Relaxed structures: CsTiCl3

In CsTiCl3, a fraction x of the Cl atoms was replaced by I. Every composition used one cell of 5 atoms with 3 of these sites, and the atoms and the lattice relaxed.

CsTiCl3 (Pm-3m), spin-polarized, not the ground state, relaxed in PBEsol (GPAW):
{"group": "Pm-3m", "cell": {"a": 5.0}, "sites": [["Cl", "3c", 0, 0.5, 0.5], ["Cs", "1a", 0, 0, 0], ["Ti", "1b", 0.5, 0.5, 0.5]]}
